CsBa2O6At (R-3)

CsBa2O6At was derived from RbSr2O6At (R-3; itself a constructed crystal) by replacing Sr by Ba, then replacing Rb by Cs.

We optimised the atoms and lattice with plane-wave r2SCAN in our DFT code, keeping the symmetry. For comparison we relaxed it with the hybrid HSE06 (our DFT code) and PBEsol (our DFT code).

Computing times, on virtual CPUs of a shared Intel Xeon server
Method | k-points | One run
r2SCAN (our DFT code) | 5×5×5 | 2 min on 1 CPU
PBEsol (our DFT code) | 5×5×5 | 97 s on 1 CPU
LAK (VASP) | 5×5×5 | not given
HSE06 (our DFT code) | 3×3×3 | 56 s on 2 CPUs
HISS (our DFT code) | 3×3×3 | 72 s on 2 CPUs
One run is the wall time to compute the 10-atom cell from scratch, at fixed geometry with those k-points, plus any analysis of its bands, orbitals and charges, which differs between methods. Semilocal runs correct the energies, forces and stresses of HSE06 (our DFT code) and HISS (our DFT code) for a coarse k-mesh, and a single run's time leaves them out.

Spin-orbit coupling splits the 6p bands of At by 2 eV or more, so the gaps, masses and densities of states of a method without it are rough. The HSE06 k-mesh is coarse, which can put its gap about 0.05 eV off.

The crystal is trigonal (R-3). Its primitive cell in fractional coordinates:
a, b, c = 6.382, 6.382, 6.382 Å; α, β, γ = 63.46°, 63.46°, 63.46°
O 0.4184 0.6654 0.1836
O 0.5816 0.3346 0.8164
O 0.1836 0.4184 0.6654
O 0.8164 0.5816 0.3346
O 0.6654 0.1836 0.4184
O 0.3346 0.8164 0.5816
Cs 0 0 0
Ba 0.2663 0.2663 0.2663
Ba 0.7337 0.7337 0.7337
At 0.5 0.5 0.5

Method | Band gap (eV) | Formation energy (eV/atom) | Volume per atom (Å³) | Mean static permittivity
r2SCAN | 1.84 | −1.755 | 19.79 | 11.5
HSE06 | 3.02 | −1.575 | 19.91 | n/a
PBEsol | 1.24 | −1.671 | 19.44 | 12.2

In r2SCAN the gap is indirect; the valence edge is mainly O p; the conduction edge is mainly O p. The hybrid HISS in our DFT code disagrees on the band gap, giving 4.02 eV. Local-orbital PBEsol in the program CP2K disagrees on the band gap, giving 0.45 eV.

At 0 K, r2SCAN finds no imaginary vibration at the zone centre, though the machine-learned potential PET-MAD-S 1.6 finds almost no stiffness against one strain.